Relaxed structures: P63/mmc Mg(0001) on Pm-3n V3Si(111)

13 cells of Mg(0001) on 3 of V3Si(111), with [7-5-20] along [1-21]; the film is strained by +1.1% and +1.1% in the plane and −0.4% along its normal. The learned potential PET-MAD placed the film on the substrate, for up to three pairs of terminations. DFT then relaxed up to 6 Å on each side of the interface, with the rest of the substrate held and the rest of the film rigid, and the same atoms of each slab alone.

The interface (Mg65Si27V81), relaxed in r2SCAN+rVV10:
173
Lattice="0 11.4476 0 -9.9139 -5.7238 0 0 0 38.4" pbc="T T F"
Si -6.615 -0.003 7.495
Si -0.006 -0.003 7.495
Si -3.311 5.721 7.495
V -8.255 -3.694 8.068
V -5.683 -2.454 8.066
V -9.207 0.425 8.069
V -2.598 0.425 8.069
V -4.951 2.029 8.068
V -8.988 3.269 8.066
V -2.378 3.269 8.066
V -5.903 6.149 8.069
V -1.646 7.753 8.068
Si -3.308 -1.907 8.82
Si -6.612 3.816 8.82
Si -0.003 3.816 8.82
V -7.38 -1.501 9.306
V -4.928 0.085 9.305
V -7.528 1.418 9.304
V -0.919 1.418 9.304
V -4.075 4.222 9.306
V -8.232 5.809 9.305
V -1.623 5.809 9.305
V -4.223 7.141 9.304
V -0.77 9.946 9.306
Si -6.613 -3.815 10.032
Si -3.308 1.909 10.032
Si -0.004 7.633 10.032
V -9.079 -3.376 10.686
V -4.998 -1.9 10.689
V -9.064 -0.446 10.687
V -2.454 -0.446 10.687
V -5.774 2.348 10.686
V -8.303 3.824 10.689
V -1.693 3.824 10.689
V -5.759 5.278 10.687
V -2.47 8.072 10.686
Si -6.612 0 11.33
Si -0.003 0 11.33
Si -3.307 5.724 11.33
V -7.437 -2.374 12.022
V -4.139 0.471 12.022
V -8.254 1.905 12.021
V -1.645 1.905 12.021
V -4.132 3.35 12.022
V -7.443 6.195 12.022
V -0.834 6.195 12.022
V -4.949 7.629 12.021
V -0.828 9.074 12.022
Si -3.305 -1.908 12.675
Si -6.609 3.816 12.675
Si 0 3.816 12.675
V -9.088 -4.293 13.35
V -5.783 -1.431 13.35
V -8.262 0 13.35
V -1.652 0 13.35
V -5.783 1.431 13.35
V -9.088 4.293 13.35
V -2.479 4.293 13.35
V -4.957 5.724 13.35
V -2.479 7.155 13.35
Si -6.618 -3.809 14.044
Si -9.906 1.915 14.045
Si -3.306 1.899 14.046
V -8.244 -1.887 14.704
V -4.157 -0.469 14.703
V -7.429 2.36 14.709
V -0.836 2.361 14.708
V -4.925 3.827 14.697
V -7.453 5.268 14.701
V -0.849 5.275 14.693
V -4.139 8.075 14.698
V -1.628 9.548 14.704
Si -9.913 -5.721 15.36
Si -6.609 0.001 15.367
Si -3.302 5.721 15.375
V -8.308 -3.819 16.03
V -5.794 -2.341 16.031
V -2.448 0.429 16.035
V -9.044 0.466 16.034
V -4.987 1.877 16.032
V -9.066 3.389 16.033
V -2.493 3.359 16.037
V -5.755 6.202 16.033
V -1.659 7.609 16.032
Si -6.581 3.827 16.617
Si -0.019 3.843 16.614
Si -3.316 9.514 16.617
V -7.532 -1.361 17.432
V -4.972 -0.117 17.439
V -7.322 1.487 17.425
V -0.742 1.488 17.429
V -8.26 5.637 17.447
V -4.101 7.182 17.436
V -0.909 10.059 17.438
V -4.167 4.305 17.452
V -1.645 5.692 17.453
Si -6.668 -3.771 17.916
Si -3.305 1.836 17.919
Si -9.848 1.949 17.917
V -9.044 -3.031 18.644
V -4.825 -2.181 18.638
V -2.756 -0.59 18.646
V -9.378 -0.444 18.625
V -5.615 2.632 18.63
V -1.588 3.573 18.577
V -6.032 5.327 18.573
V -2.3 8.29 18.58
V -8.03 3.64 18.65
Mg -3.309 5.734 19.906
Mg -7.365 -1.593 20.419
Mg -4.84 0.148 20.428
Mg -1.253 1.177 20.385
Mg -7.618 1.466 20.424
Mg -8.281 6.232 20.388
Mg -0.393 9.787 20.394
Mg -3.6 2.912 20.698
Mg -0.71 6.878 20.701
Mg -5.604 7.397 20.712
Mg -0.455 3.941 21.043
Mg -6.283 4.161 21.046
Mg -3.18 9.083 21.056
Mg -5.896 -1.734 23.105
Mg -8.481 0.271 23.104
Mg -5.45 1.504 23.104
Mg -0.002 0.009 23.17
Mg -8.89 -2.798 23.286
Mg -3.037 -0.556 23.292
Mg -2.141 2.316 23.3
Mg -7.897 3.39 23.295
Mg -6.85 6.429 23.311
Mg -0.927 8.441 23.309
Mg -4.502 4.42 23.374
Mg -1.578 5.35 23.361
Mg -3.853 7.413 23.374
Mg -8.652 -4.385 25.861
Mg -7.89 -1.303 25.861
Mg -4.839 -0.422 25.861
Mg -1.789 0.458 25.861
Mg -7.127 1.779 25.861
Mg -4.077 2.66 25.861
Mg -1.026 3.541 25.861
Mg -9.415 3.981 25.861
Mg -6.365 4.861 25.861
Mg -3.314 5.742 25.861
Mg -0.264 6.622 25.861
Mg -5.602 7.943 25.861
Mg -2.552 8.824 25.861
Mg -9.161 -2.626 28.445
Mg -6.111 -1.745 28.445
Mg -3.061 -0.864 28.445
Mg -0.01 0.016 28.445
Mg -8.399 0.457 28.445
Mg -5.348 1.337 28.445
Mg -2.298 2.218 28.445
Mg -7.636 3.539 28.445
Mg -4.586 4.419 28.445
Mg -1.535 5.3 28.445
Mg -6.873 6.621 28.445
Mg -3.823 7.501 28.445
Mg -0.773 8.382 28.445
Mg -8.653 -4.386 31.049
Mg -7.891 -1.304 31.049
Mg -4.84 -0.424 31.049
Mg -1.79 0.457 31.049
Mg -7.128 1.778 31.049
Mg -4.078 2.658 31.049
Mg -1.027 3.539 31.049
Mg -9.416 3.979 31.049
Mg -6.366 4.86 31.049
Mg -3.315 5.74 31.049
Mg -0.265 6.621 31.049
Mg -5.603 7.942 31.049
Mg -2.553 8.822 31.049

The strained slab of P63/mmc Mg(0001) alone (Mg65), relaxed in r2SCAN+rVV10:
65
Lattice="0 11.4476 0 -9.9139 -5.7238 0 0 0 24" pbc="T T F"
Mg -8.652 -4.4 6.815
Mg -7.888 -1.316 6.818
Mg -4.837 -0.436 6.818
Mg -1.786 0.446 6.816
Mg -7.125 1.766 6.815
Mg -4.074 2.647 6.816
Mg -1.024 3.527 6.818
Mg -9.416 3.965 6.815
Mg -6.364 4.847 6.815
Mg -3.313 5.73 6.818
Mg -0.263 6.611 6.819
Mg -5.602 7.931 6.817
Mg -2.551 8.812 6.817
Mg -9.157 -2.638 9.419
Mg -6.106 -1.757 9.421
Mg -3.056 -0.873 9.418
Mg -0.005 0.004 9.419
Mg -8.396 0.444 9.418
Mg -5.346 1.327 9.419
Mg -2.294 2.208 9.419
Mg -7.636 3.526 9.418
Mg -4.584 4.408 9.419
Mg -1.531 5.288 9.42
Mg -6.868 6.61 9.419
Mg -3.817 7.49 9.418
Mg -0.77 8.369 9.419
Mg -8.649 -4.4 11.997
Mg -7.886 -1.318 11.997
Mg -4.835 -0.437 11.997
Mg -1.785 0.443 11.997
Mg -7.123 1.764 11.997
Mg -4.073 2.645 11.997
Mg -1.022 3.526 11.997
Mg -9.411 3.966 11.997
Mg -6.361 4.846 11.997
Mg -3.31 5.727 11.997
Mg -0.26 6.608 11.997
Mg -5.598 7.928 11.997
Mg -2.548 8.809 11.997
Mg -9.157 -2.64 14.582
Mg -6.107 -1.76 14.582
Mg -3.057 -0.879 14.582
Mg -0.006 0.001 14.582
Mg -8.395 0.442 14.582
Mg -5.344 1.322 14.582
Mg -2.294 2.203 14.582
Mg -7.632 3.524 14.582
Mg -4.582 4.404 14.582
Mg -1.531 5.285 14.582
Mg -6.87 6.606 14.582
Mg -3.819 7.486 14.582
Mg -0.769 8.367 14.582
Mg -8.649 -4.402 17.185
Mg -7.887 -1.319 17.185
Mg -4.837 -0.439 17.185
Mg -1.786 0.442 17.185
Mg -7.124 1.763 17.185
Mg -4.074 2.643 17.185
Mg -1.024 3.524 17.185
Mg -9.412 3.964 17.185
Mg -6.362 4.845 17.185
Mg -3.311 5.725 17.185
Mg -0.261 6.606 17.185
Mg -5.599 7.927 17.185
Mg -2.549 8.807 17.185

The interface (Mg65Si27V81), relaxed in r2SCAN+rVV10:
173
Lattice="0 11.4476 0 -9.9139 -5.7238 0 0 0 38.4" pbc="T T F"
V -8.152 -3.683 7.608
V -5.724 -2.561 7.607
V -9.281 0.502 7.605
V -2.671 0.502 7.605
V -4.848 2.041 7.608
V -9.028 3.163 7.607
V -2.419 3.163 7.607
V -5.976 6.226 7.605
V -1.543 7.765 7.608
Si -3.309 -1.91 8.211
Si -6.614 3.814 8.211
Si -0.004 3.814 8.211
V -7.364 -1.504 8.77
V -4.936 0.099 8.77
V -7.537 1.404 8.771
V -0.928 1.404 8.771
V -4.059 4.22 8.77
V -8.241 5.822 8.77
V -1.632 5.822 8.77
V -4.232 7.128 8.771
V -0.754 9.943 8.77
Si -6.613 -3.817 9.597
Si -3.308 1.906 9.597
Si -0.004 7.63 9.597
V -9.107 -3.382 10.125
V -4.989 -1.872 10.126
V -9.043 -0.471 10.123
V -2.434 -0.471 10.123
V -5.802 2.342 10.125
V -8.294 3.852 10.126
V -1.685 3.852 10.126
V -5.739 5.253 10.123
V -2.498 8.066 10.125
Si -6.612 0 10.81
Si -0.003 0 10.81
Si -3.308 5.724 10.81
V -7.444 -2.367 11.509
V -4.143 0.461 11.51
V -8.244 1.906 11.508
V -1.635 1.906 11.508
V -4.139 3.357 11.509
V -7.447 6.184 11.51
V -0.838 6.185 11.51
V -4.939 7.629 11.508
V -0.834 9.081 11.509
Si -3.306 -1.908 12.136
Si -6.611 3.815 12.136
Si -0.002 3.815 12.136
V -9.088 -4.293 12.815
V -5.783 -1.431 12.815
V -8.262 0 12.815
V -1.652 0 12.815
V -5.783 1.431 12.815
V -9.088 4.293 12.815
V -2.479 4.293 12.815
V -4.957 5.724 12.815
V -2.479 7.155 12.815
Si -6.608 -3.815 13.515
Si -9.912 1.909 13.506
Si -3.304 1.909 13.498
V -8.242 -1.91 14.191
V -4.159 -0.462 14.174
V -7.437 2.36 14.182
V -0.821 2.353 14.177
V -4.927 3.834 14.173
V -7.44 5.264 14.189
V -0.845 5.266 14.182
V -4.136 8.095 14.189
V -1.623 9.548 14.181
Si -6.625 -0.017 14.845
Si -9.888 5.719 14.845
Si -3.309 5.746 14.844
V -8.279 -3.825 15.532
V -5.78 -2.357 15.526
V -9.073 0.431 15.5
V -2.437 0.444 15.467
V -5.003 1.891 15.468
V -9.053 3.375 15.498
V -2.468 3.389 15.468
V -5.761 6.19 15.527
V -1.695 7.646 15.497
Si -3.311 -1.881 16.134
Si -6.579 3.813 16.136
Si -0.016 3.796 16.137
V -7.412 1.506 16.844
V -1.599 5.663 16.842
V -0.901 10.006 16.846
V -7.55 -1.459 16.891
V -4.947 -0.057 16.873
V -0.778 1.465 16.867
V -4.178 4.322 16.873
V -8.167 5.643 16.887
V -4.093 7.269 16.884
Si -3.303 1.91 17.283
Si 0.001 7.636 17.373
Si -6.601 -3.812 17.478
V -9.332 -0.457 18.139
V -2.642 -0.358 18.131
V -5.603 2.48 18.134
V -8.143 3.592 18.143
V -1.657 3.6 18.136
V -2.348 8.312 18.144
V -9.126 -3.286 18.182
V -4.88 -1.897 18.182
V -5.794 5.186 18.18
Si -6.726 0.043 18.642
Si -9.871 5.606 18.638
Si -3.2 5.822 18.647
Mg -7.408 -2.147 20.087
Mg -7.635 6.117 20.085
Mg -4.758 7.507 20.096
Mg -3.307 1.91 20.16
Mg -8.427 0.934 20.514
Mg -9.783 3.699 20.526
Mg -1.589 6.863 20.525
Mg -6.639 3.251 20.648
Mg -0.488 4.149 20.644
Mg -2.78 9.81 20.643
Mg -5.25 -0.156 20.706
Mg -0.538 1.267 20.701
Mg -4.104 4.641 20.718
Mg -6.59 -3.805 22.915
Mg -7.354 -0.701 23.073
Mg -2.171 0.484 23.073
Mg -5.087 1.643 23.074
Mg -2.622 3.596 23.075
Mg -8.91 5.428 23.073
Mg -3.526 6.735 23.075
Mg -9.547 -2.965 23.202
Mg -4.393 -1.675 23.21
Mg -8.151 2.41 23.178
Mg -5.844 4.66 23.206
Mg -0.434 5.87 23.172
Mg -1.305 8.908 23.174
Mg -7.874 -2.491 25.703
Mg -2.536 -1.17 25.703
Mg -5.586 -0.289 25.703
Mg -8.636 0.591 25.703
Mg -0.248 1.031 25.703
Mg -3.298 1.912 25.703
Mg -6.349 2.793 25.703
Mg -9.399 3.673 25.703
Mg -1.01 4.113 25.703
Mg -4.061 4.994 25.703
Mg -7.111 5.875 25.703
Mg -1.773 7.196 25.703
Mg -4.824 8.076 25.703
Mg -6.601 -3.811 28.288
Mg -9.652 -2.93 28.288
Mg -4.314 -1.609 28.288
Mg -7.364 -0.728 28.288
Mg -2.026 0.592 28.288
Mg -5.076 1.473 28.288
Mg -8.127 2.354 28.288
Mg -2.788 3.675 28.288
Mg -5.839 4.555 28.288
Mg -8.889 5.436 28.288
Mg -0.501 5.876 28.288
Mg -3.551 6.757 28.288
Mg -1.263 8.958 28.288
Mg -7.873 -2.489 30.891
Mg -2.535 -1.168 30.891
Mg -5.585 -0.288 30.891
Mg -8.636 0.593 30.891
Mg -0.247 1.033 30.891
Mg -3.297 1.914 30.891
Mg -6.348 2.794 30.891
Mg -9.398 3.675 30.891
Mg -1.01 4.115 30.891
Mg -4.06 4.996 30.891
Mg -7.11 5.876 30.891
Mg -1.772 7.197 30.891
Mg -4.823 8.078 30.891
